Relaxed structures from a DFT study of these cases, among others:
- a parallel bilayer of SnS2 on GaS in AbbA BcA stacking; sites lettered from the bottom, anions in capitals, strained to a common lattice
- a parallel bilayer of SnS2 on GaS in AbbA CaB stacking; sites lettered from the bottom, anions in capitals, strained to a common lattice
- a parallel bilayer of SnS2 on GaS midway between AbbA BcA and AbbA CaB stacking; sites lettered from the bottom, anions in capitals, strained to a common lattice
- a parallel bilayer of SnS2 on GaS in AbbA AbC stacking; sites lettered from the bottom, anions in capitals, strained to a common lattice
- a parallel bilayer of SnS2 on GaS sliding from AbbA BcA to AbbA CaB stacking; sites lettered from the bottom, anions in capitals, strained to a common lattice
- a parallel bilayer of SnS2 on GaS with its upper layer shifted 1/6 of the cell's long diagonal from AbbA AbC stacking; sites lettered from the bottom, anions in capitals, strained to a common lattice
- a parallel bilayer of SnS2 on GaS with its upper layer shifted 5/12 of the cell's long diagonal from AbbA AbC stacking; sites lettered from the bottom, anions in capitals, strained to a common lattice
- a parallel bilayer of SnS2 on GaS with its upper layer shifted 7/12 of the cell's long diagonal from AbbA AbC stacking; sites lettered from the bottom, anions in capitals, strained to a common lattice

They can include metastable forms, forms that only their symmetry keeps from distorting, and reference structures, such as a clean host or a free molecule. Many lattices were held, and may come from another functional.

A free-standing sheet (2 Ga, 4 S and 1 Sn atoms), relaxed in r2SCAN+rVV10:
7
Lattice="3.1284 -1.8062 0 3.1284 1.8062 0 0 0 25" pbc="T T F"
S 0 0 6.864
Ga 2.086 0 7.924
Ga 2.086 0 10.362
S 0 0 11.421
S 0 0 15.203
Sn 2.086 0 16.686
S 4.171 0 18.169

A free-standing sheet (2 Ga, 4 S and 1 Sn atoms), relaxed in r2SCAN+rVV10 with the layers' lateral shift held:
7
Lattice="3.1284 -1.8062 0 3.1284 1.8062 0 0 0 25" pbc="T T F"
S 0.009 0 6.994
Ga 2.094 0 8.054
Ga 2.078 0 10.492
S 6.246 0 11.551
S 1.051 0 15.056
Sn 3.126 0 16.539
S 5.209 0 18.022

A free-standing sheet (2 Ga, 4 S and 1 Sn atoms), relaxed in r2SCAN+rVV10:
7
Lattice="3.1284 -1.8062 0 3.1284 1.8062 0 0 0 25" pbc="T T F"
S 0 0 7.184
Ga 2.086 0 8.244
Ga 2.086 0 10.682
S 0 0 11.741
S 2.086 0 14.89
Sn 4.171 0 16.372
S 0 0 17.854

A free-standing sheet (2 Ga, 4 S and 1 Sn atoms), relaxed in r2SCAN+rVV10 with the layers' lateral shift held:
7
Lattice="3.1284 -1.8062 0 3.1284 1.8062 0 0 0 25" pbc="T T F"
S 6.252 0 7.149
Ga 2.081 0 8.208
Ga 2.09 0 10.647
S 0.005 0 11.706
S 2.601 0 14.913
Sn 4.695 0 16.396
S 0.525 0 17.878

A free-standing sheet (2 Ga, 4 S and 1 Sn atoms), relaxed in r2SCAN+rVV10 with the layers' lateral shift held:
7
Lattice="3.1284 -1.8062 0 3.1284 1.8062 0 0 0 25" pbc="T T F"
S 6.256 0 7.123
Ga 2.084 0 8.183
Ga 2.088 0 10.621
S 0.001 0 11.68
S 3.124 0 14.94
Sn 5.216 0 16.423
S 1.045 0 17.905

A free-standing sheet (2 Ga, 4 S and 1 Sn atoms), relaxed in r2SCAN+rVV10 with the layers' lateral shift held:
7
Lattice="3.1284 -1.8062 0 3.1284 1.8062 0 0 0 25" pbc="T T F"
S 0.002 0 7.146
Ga 2.088 0 8.206
Ga 2.085 0 10.644
S 6.253 0 11.703
S 3.65 0 14.917
Sn 5.735 0 16.4
S 1.564 0 17.881

A free-standing sheet (2 Ga, 4 S and 1 Sn atoms), relaxed in r2SCAN+rVV10:
7
Lattice="3.1284 -1.8062 0 3.1284 1.8062 0 0 0 25" pbc="T T F"
S 0 0 7.185
Ga 2.086 0 8.244
Ga 2.086 0 10.683
S 0 0 11.741
S 4.171 0 14.889
Sn 0 0 16.371
S 2.086 0 17.853

A free-standing sheet (2 Ga, 4 S and 1 Sn atoms), relaxed in r2SCAN+rVV10 with the layers' lateral shift held:
7
Lattice="3.1284 -1.8062 0 3.1284 1.8062 0 0 0 25" pbc="T T F"
S 6.249 0 6.988
Ga 2.079 0 8.048
Ga 2.091 0 10.486
S 0.009 0 11.545
S 5.208 0 15.064
Sn 1.045 0 16.547
S 3.132 0 18.029

A free-standing sheet (2 Ga, 4 S and 1 Sn atoms), relaxed in rev-vdW-DF2:
7
Lattice="3.1482 -1.8176 0 3.1482 1.8176 0 0 0 25" pbc="T T F"
S 0 0 6.858
Ga 2.099 0 7.935
Ga 2.099 0 10.39
S 0 0 11.468
S 0 0 15.159
Sn 2.099 0 16.661
S 4.198 0 18.162

A free-standing sheet (2 Ga, 4 S and 1 Sn atoms), relaxed in rev-vdW-DF2 with the layers' lateral shift held:
7
Lattice="3.1482 -1.8176 0 3.1482 1.8176 0 0 0 25" pbc="T T F"
S 0.012 0 6.983
Ga 2.111 0 8.06
Ga 2.088 0 10.514
S 6.283 0 11.592
S 1.058 0 15.019
Sn 3.145 0 16.522
S 5.241 0 18.023

A free-standing sheet (2 Ga, 4 S and 1 Sn atoms), relaxed in rev-vdW-DF2:
7
Lattice="3.1482 -1.8176 0 3.1482 1.8176 0 0 0 25" pbc="T T F"
S 0 0 7.178
Ga 2.099 0 8.255
Ga 2.099 0 10.71
S 0 0 11.788
S 2.099 0 14.848
Sn 4.198 0 16.349
S 0 0 17.849

A free-standing sheet (2 Ga, 4 S and 1 Sn atoms), relaxed in rev-vdW-DF2 with the layers' lateral shift held:
7
Lattice="3.1482 -1.8176 0 3.1482 1.8176 0 0 0 25" pbc="T T F"
S 6.29 0 7.14
Ga 2.093 0 8.217
Ga 2.105 0 10.672
S 0.006 0 11.749
S 2.616 0 14.875
Sn 4.725 0 16.376
S 0.529 0 17.877

A free-standing sheet (2 Ga, 4 S and 1 Sn atoms), relaxed in rev-vdW-DF2 with the layers' lateral shift held:
7
Lattice="3.1482 -1.8176 0 3.1482 1.8176 0 0 0 25" pbc="T T F"
S 6.294 0 7.115
Ga 2.097 0 8.192
Ga 2.102 0 10.647
S 0.001 0 11.724
S 3.143 0 14.9
Sn 5.249 0 16.402
S 1.053 0 17.902

A free-standing sheet (2 Ga, 4 S and 1 Sn atoms), relaxed in rev-vdW-DF2 with the layers' lateral shift held:
7
Lattice="3.1482 -1.8176 0 3.1482 1.8176 0 0 0 25" pbc="T T F"
S 0.003 0 7.139
Ga 2.102 0 8.216
Ga 2.097 0 10.671
S 6.292 0 11.748
S 3.673 0 14.876
Sn 5.772 0 16.378
S 1.574 0 17.878

A free-standing sheet (2 Ga, 4 S and 1 Sn atoms), relaxed in rev-vdW-DF2:
7
Lattice="3.1482 -1.8176 0 3.1482 1.8176 0 0 0 25" pbc="T T F"
S 0 0 7.181
Ga 2.099 0 8.258
Ga 2.099 0 10.713
S 0 0 11.79
S 4.198 0 14.844
Sn 0 0 16.345
S 2.099 0 17.845

A free-standing sheet (2 Ga, 4 S and 1 Sn atoms), relaxed in rev-vdW-DF2 with the layers' lateral shift held:
7
Lattice="3.1482 -1.8176 0 3.1482 1.8176 0 0 0 25" pbc="T T F"
S 6.286 0 6.979
Ga 2.089 0 8.057
Ga 2.107 0 10.511
S 0.013 0 11.588
S 5.241 0 15.024
Sn 1.052 0 16.526
S 3.152 0 18.027

A free-standing sheet (2 Ga, 4 S and 1 Sn atoms), relaxed in optB86b-vdW:
7
Lattice="3.1416 -1.8138 0 3.1416 1.8138 0 0 0 25" pbc="T T F"
S 0 0 6.86
Ga 2.094 0 7.939
Ga 2.094 0 10.389
S 0 0 11.469
S 0 0 15.154
Sn 2.094 0 16.658
S 4.189 0 18.16

A free-standing sheet (2 Ga, 4 S and 1 Sn atoms), relaxed in optB86b-vdW with the layers' lateral shift held:
7
Lattice="3.1416 -1.8138 0 3.1416 1.8138 0 0 0 25" pbc="T T F"
S 0.013 0 6.983
Ga 2.107 0 8.062
Ga 2.083 0 10.512
S 6.268 0 11.592
S 1.056 0 15.017
Sn 3.139 0 16.52
S 5.23 0 18.022

A free-standing sheet (2 Ga, 4 S and 1 Sn atoms), relaxed in optB86b-vdW:
7
Lattice="3.1416 -1.8138 0 3.1416 1.8138 0 0 0 25" pbc="T T F"
S 0 0 7.171
Ga 2.094 0 8.251
Ga 2.094 0 10.702
S 0 0 11.782
S 2.094 0 14.853
Sn 4.189 0 16.355
S 0 0 17.857

A free-standing sheet (2 Ga, 4 S and 1 Sn atoms), relaxed in optB86b-vdW with the layers' lateral shift held:
7
Lattice="3.1416 -1.8138 0 3.1416 1.8138 0 0 0 25" pbc="T T F"
S 6.277 0 7.138
Ga 2.088 0 8.217
Ga 2.1 0 10.668
S 0.006 0 11.747
S 2.611 0 14.875
Sn 4.715 0 16.377
S 0.528 0 17.879

A free-standing sheet (2 Ga, 4 S and 1 Sn atoms), relaxed in optB86b-vdW with the layers' lateral shift held:
7
Lattice="3.1416 -1.8138 0 3.1416 1.8138 0 0 0 25" pbc="T T F"
S 6.281 0 7.112
Ga 2.092 0 8.191
Ga 2.097 0 10.642
S 0.002 0 11.721
S 3.137 0 14.902
Sn 5.238 0 16.405
S 1.05 0 17.906

A free-standing sheet (2 Ga, 4 S and 1 Sn atoms), relaxed in optB86b-vdW with the layers' lateral shift held:
7
Lattice="3.1416 -1.8138 0 3.1416 1.8138 0 0 0 25" pbc="T T F"
S 0.003 0 7.136
Ga 2.098 0 8.216
Ga 2.093 0 10.666
S 6.278 0 11.745
S 3.665 0 14.877
Sn 5.759 0 16.38
S 1.571 0 17.881

A free-standing sheet (2 Ga, 4 S and 1 Sn atoms), relaxed in optB86b-vdW:
7
Lattice="3.1416 -1.8138 0 3.1416 1.8138 0 0 0 25" pbc="T T F"
S 0 0 7.176
Ga 2.094 0 8.255
Ga 2.094 0 10.706
S 0 0 11.785
S 4.189 0 14.848
Sn 0 0 16.35
S 2.094 0 17.851

A free-standing sheet (2 Ga, 4 S and 1 Sn atoms), relaxed in optB86b-vdW with the layers' lateral shift held:
7
Lattice="3.1416 -1.8138 0 3.1416 1.8138 0 0 0 25" pbc="T T F"
S 6.272 0 6.979
Ga 2.083 0 8.059
Ga 2.104 0 10.509
S 0.013 0 11.589
S 5.23 0 15.021
Sn 1.049 0 16.525
S 3.146 0 18.026

A free-standing sheet (2 Ga, 4 S and 1 Sn atoms), relaxed in LDA:
7
Lattice="3.093 -1.7858 0 3.093 1.7858 0 0 0 25" pbc="T T F"
S 0 0 6.922
Ga 2.062 0 7.986
Ga 2.062 0 10.396
S 0 0 11.46
S 0 0 15.114
Sn 2.062 0 16.605
S 4.124 0 18.093

A free-standing sheet (2 Ga, 4 S and 1 Sn atoms), relaxed in LDA with the layers' lateral shift held:
7
Lattice="3.093 -1.7858 0 3.093 1.7858 0 0 0 25" pbc="T T F"
S 0.009 0 7.052
Ga 2.071 0 8.115
Ga 2.055 0 10.526
S 6.176 0 11.591
S 1.038 0 14.966
Sn 3.091 0 16.457
S 5.15 0 17.945

A free-standing sheet (2 Ga, 4 S and 1 Sn atoms), relaxed in LDA:
7
Lattice="3.093 -1.7858 0 3.093 1.7858 0 0 0 25" pbc="T T F"
S 0 0 7.271
Ga 2.062 0 8.335
Ga 2.062 0 10.746
S 0 0 11.811
S 2.062 0 14.758
Sn 4.124 0 16.248
S 0 0 17.736

A free-standing sheet (2 Ga, 4 S and 1 Sn atoms), relaxed in LDA with the layers' lateral shift held:
7
Lattice="3.093 -1.7858 0 3.093 1.7858 0 0 0 25" pbc="T T F"
S 6.18 0 7.234
Ga 2.056 0 8.297
Ga 2.068 0 10.708
S 0.006 0 11.773
S 2.57 0 14.785
Sn 4.642 0 16.276
S 0.52 0 17.763

A free-standing sheet (2 Ga, 4 S and 1 Sn atoms), relaxed in LDA with the layers' lateral shift held:
7
Lattice="3.093 -1.7858 0 3.093 1.7858 0 0 0 25" pbc="T T F"
S 6.183 0 7.203
Ga 2.059 0 8.267
Ga 2.066 0 10.677
S 0.002 0 11.742
S 3.088 0 14.819
Sn 5.157 0 16.31
S 1.035 0 17.797

A free-standing sheet (2 Ga, 4 S and 1 Sn atoms), relaxed in LDA with the layers' lateral shift held:
7
Lattice="3.093 -1.7858 0 3.093 1.7858 0 0 0 25" pbc="T T F"
S 0.003 0 7.231
Ga 2.065 0 8.294
Ga 2.061 0 10.705
S 6.182 0 11.769
S 3.607 0 14.79
Sn 5.671 0 16.28
S 1.548 0 17.767

A free-standing sheet (2 Ga, 4 S and 1 Sn atoms), relaxed in LDA:
7
Lattice="3.093 -1.7858 0 3.093 1.7858 0 0 0 25" pbc="T T F"
S 0 0 7.277
Ga 2.062 0 8.34
Ga 2.062 0 10.751
S 0 0 11.815
S 4.124 0 14.751
Sn 0 0 16.241
S 2.062 0 17.728

A free-standing sheet (2 Ga, 4 S and 1 Sn atoms), relaxed in LDA with the layers' lateral shift held:
7
Lattice="3.093 -1.7858 0 3.093 1.7858 0 0 0 25" pbc="T T F"
S 6.18 0 7.046
Ga 2.056 0 8.109
Ga 2.067 0 10.52
S 0.008 0 11.584
S 5.151 0 14.975
Sn 1.033 0 16.465
S 3.095 0 17.953

A free-standing sheet (2 Ga, 4 S and 1 Sn atoms), relaxed in r2SCAN+rVV10 with the layers' lateral shift held:
7
Lattice="3.1284 -1.8062 0 3.1284 1.8062 0 0 0 25" pbc="T T F"
S 3.127 1.797 7.064
Ga 2.084 -0.009 8.124
Ga 2.087 0.007 10.563
S 3.129 -1.795 11.621
S 3.126 0.444 14.986
Sn 5.215 0.454 16.469
S 1.045 0.456 17.951
